Relaxed surfaces of S3Zr12Si8Se (Pmmn)

Miller indices refer to the conventional cell with roughly a = 3.7 Å, b = 3.8 Å, c = 61.8 Å. A slab's termination, or an adsorbate's site, needn't be the most stable one. Unless it was free, the lattice is the bulk crystal's, which may come from another functional.

A (001) slab (6 S, 2 Se, 16 Si and 24 Zr atoms), relaxed in RPBE:
48
Lattice="3.7434 0 0 0 3.778 0 0 0 74.883" pbc="T T F"
Se 0.936 2.834 7.448
Zr 2.808 0.945 8.352
Zr 0.936 2.834 10.352
Si 2.808 0.945 11.047
Si 2.808 2.834 12.594
Zr 0.936 0.945 13.271
Zr 2.808 2.834 15.364
Si 0.936 0.945 16.05
Si 0.936 2.834 17.621
Zr 2.808 0.945 18.26
Zr 0.936 2.834 20.37
S 2.808 0.945 20.869
S 0.936 2.834 23.178
Zr 2.808 0.945 23.681
Zr 0.936 2.834 25.789
Si 2.808 0.945 26.432
Si 2.808 2.834 28.001
Zr 0.936 0.945 28.688
Zr 2.808 2.834 30.777
Si 0.936 0.945 31.464
Si 0.936 2.834 33.034
Zr 2.808 0.945 33.676
Zr 0.936 2.834 35.784
S 2.808 0.945 36.288
S 0.936 2.834 38.595
Zr 2.808 0.945 39.099
Zr 0.936 2.834 41.207
Si 2.808 0.945 41.849
Si 2.808 2.834 43.419
Zr 0.936 0.945 44.106
Zr 2.808 2.834 46.195
Si 0.936 0.945 46.882
Si 0.936 2.834 48.451
Zr 2.808 0.945 49.094
Zr 0.936 2.834 51.202
S 2.808 0.945 51.706
S 0.936 2.834 54.014
Zr 2.808 0.945 54.513
Zr 0.936 2.834 56.623
Si 2.808 0.945 57.262
Si 2.808 2.834 58.833
Zr 0.936 0.945 59.52
Zr 2.808 2.834 61.612
Si 0.936 0.945 62.289
Si 0.936 2.834 63.836
Zr 2.808 0.945 64.531
Zr 0.936 2.834 66.531
Se 2.808 0.945 67.435

A (001) slab with O added as an adsorbate (1 O, 12 S, 4 Se, 32 Si and 48 Zr atoms), relaxed in RPBE with the first 90 atoms held:
97
Lattice="3.7434 3.778 0 -3.7434 3.778 0 0 0 74.883" pbc="T T F"
Se -2.808 2.834 6.198
Se 0.936 2.834 6.198
Zr -0.936 0.945 7.102
Zr -0.936 4.723 7.102
Zr -2.808 2.834 9.102
Zr 0.936 2.834 9.102
Si -0.936 0.945 9.797
Si -0.936 4.723 9.797
Si -0.936 2.834 11.344
Si 2.808 2.834 11.344
Zr 0.936 0.945 12.021
Zr 0.936 4.723 12.021
Zr -0.936 2.834 14.114
Zr 2.808 2.834 14.114
Si 0.936 0.945 14.8
Si 0.936 4.723 14.8
Si -2.808 2.834 16.371
Si 0.936 2.834 16.371
Zr -0.936 0.945 17.01
Zr -0.936 4.723 17.01
Zr -2.808 2.834 19.12
Zr 0.936 2.834 19.12
S -0.936 0.945 19.619
S -0.936 4.723 19.619
S -2.808 2.834 21.928
S 0.936 2.834 21.928
Zr -0.936 0.945 22.431
Zr -0.936 4.723 22.431
Zr -2.808 2.834 24.539
Zr 0.936 2.834 24.539
Si -0.936 0.945 25.182
Si -0.936 4.723 25.182
Si -0.936 2.834 26.751
Si 2.808 2.834 26.751
Zr 0.936 0.945 27.438
Zr 0.936 4.723 27.438
Zr -0.936 2.834 29.527
Zr 2.808 2.834 29.527
Si 0.936 0.945 30.214
Si 0.936 4.723 30.214
Si -2.808 2.834 31.784
Si 0.936 2.834 31.784
Zr -0.936 0.945 32.426
Zr -0.936 4.723 32.426
Zr -2.808 2.834 34.534
Zr 0.936 2.834 34.534
S -0.936 0.945 35.038
S -0.936 4.723 35.038
S -2.808 2.834 37.345
S 0.936 2.834 37.345
Zr -0.936 0.945 37.849
Zr -0.936 4.723 37.849
Zr -2.808 2.834 39.957
Zr 0.936 2.834 39.957
Si -0.936 0.945 40.599
Si -0.936 4.723 40.599
Si -0.936 2.834 42.169
Si 2.808 2.834 42.169
Zr 0.936 0.945 42.856
Zr 0.936 4.723 42.856
Zr -0.936 2.834 44.945
Zr 2.808 2.834 44.945
Si 0.936 0.945 45.632
Si 0.936 4.723 45.632
Si -2.808 2.834 47.201
Si 0.936 2.834 47.201
Zr -0.936 0.945 47.844
Zr -0.936 4.723 47.844
Zr -2.808 2.834 49.952
Zr 0.936 2.834 49.952
S -0.936 0.945 50.456
S -0.936 4.723 50.456
S -2.808 2.834 52.764
S 0.936 2.834 52.764
Zr -0.936 0.945 53.263
Zr -0.936 4.723 53.263
Zr -2.808 2.834 55.373
Zr 0.936 2.834 55.373
Si -0.936 0.945 56.012
Si -0.936 4.723 56.012
Si -0.936 2.834 57.583
Si 2.808 2.834 57.583
Zr 0.936 0.945 58.27
Zr 0.936 4.723 58.27
Zr -0.936 2.834 60.362
Zr 2.808 2.834 60.362
Si 0.936 0.945 61.039
Si 0.936 4.723 61.039
Si -2.808 2.834 62.586
Si 0.936 2.834 62.586
Zr -0.936 0.945 63.232
Zr -0.936 4.722 63.232
Zr -2.808 2.834 65.267
Se -0.935 4.721 66.019
Se 2.806 4.723 66.019
Zr 0.937 2.832 66.772
O 0.938 2.829 68.511

A (001) slab (12 S, 4 Se, 32 Si and 48 Zr atoms), relaxed in RPBE with the first 90 atoms held:
96
Lattice="3.7434 3.778 0 -3.7434 3.778 0 0 0 74.883" pbc="T T F"
Se -2.808 2.834 6.198
Se 0.936 2.834 6.198
Zr -0.936 0.945 7.102
Zr -0.936 4.723 7.102
Zr -2.808 2.834 9.102
Zr 0.936 2.834 9.102
Si -0.936 0.945 9.797
Si -0.936 4.723 9.797
Si -0.936 2.834 11.344
Si 2.808 2.834 11.344
Zr 0.936 0.945 12.021
Zr 0.936 4.723 12.021
Zr -0.936 2.834 14.114
Zr 2.808 2.834 14.114
Si 0.936 0.945 14.8
Si 0.936 4.723 14.8
Si -2.808 2.834 16.371
Si 0.936 2.834 16.371
Zr -0.936 0.945 17.01
Zr -0.936 4.723 17.01
Zr -2.808 2.834 19.12
Zr 0.936 2.834 19.12
S -0.936 0.945 19.619
S -0.936 4.723 19.619
S -2.808 2.834 21.928
S 0.936 2.834 21.928
Zr -0.936 0.945 22.431
Zr -0.936 4.723 22.431
Zr -2.808 2.834 24.539
Zr 0.936 2.834 24.539
Si -0.936 0.945 25.182
Si -0.936 4.723 25.182
Si -0.936 2.834 26.751
Si 2.808 2.834 26.751
Zr 0.936 0.945 27.438
Zr 0.936 4.723 27.438
Zr -0.936 2.834 29.527
Zr 2.808 2.834 29.527
Si 0.936 0.945 30.214
Si 0.936 4.723 30.214
Si -2.808 2.834 31.784
Si 0.936 2.834 31.784
Zr -0.936 0.945 32.426
Zr -0.936 4.723 32.426
Zr -2.808 2.834 34.534
Zr 0.936 2.834 34.534
S -0.936 0.945 35.038
S -0.936 4.723 35.038
S -2.808 2.834 37.345
S 0.936 2.834 37.345
Zr -0.936 0.945 37.849
Zr -0.936 4.723 37.849
Zr -2.808 2.834 39.957
Zr 0.936 2.834 39.957
Si -0.936 0.945 40.599
Si -0.936 4.723 40.599
Si -0.936 2.834 42.169
Si 2.808 2.834 42.169
Zr 0.936 0.945 42.856
Zr 0.936 4.723 42.856
Zr -0.936 2.834 44.945
Zr 2.808 2.834 44.945
Si 0.936 0.945 45.632
Si 0.936 4.723 45.632
Si -2.808 2.834 47.201
Si 0.936 2.834 47.201
Zr -0.936 0.945 47.844
Zr -0.936 4.723 47.844
Zr -2.808 2.834 49.952
Zr 0.936 2.834 49.952
S -0.936 0.945 50.456
S -0.936 4.723 50.456
S -2.808 2.834 52.764
S 0.936 2.834 52.764
Zr -0.936 0.945 53.263
Zr -0.936 4.723 53.263
Zr -2.808 2.834 55.373
Zr 0.936 2.834 55.373
Si -0.936 0.945 56.012
Si -0.936 4.723 56.012
Si -0.936 2.834 57.583
Si 2.808 2.834 57.583
Zr 0.936 0.945 58.27
Zr 0.936 4.723 58.27
Zr -0.936 2.834 60.362
Zr 2.808 2.834 60.362
Si 0.936 0.945 61.039
Si 0.936 4.723 61.039
Si -2.808 2.834 62.586
Si 0.936 2.834 62.586
Zr -0.936 0.944 63.278
Zr -0.936 4.723 63.278
Zr -2.806 2.832 65.282
Zr 0.934 2.834 65.284
Se -0.935 0.943 66.18
Se -0.936 4.724 66.18
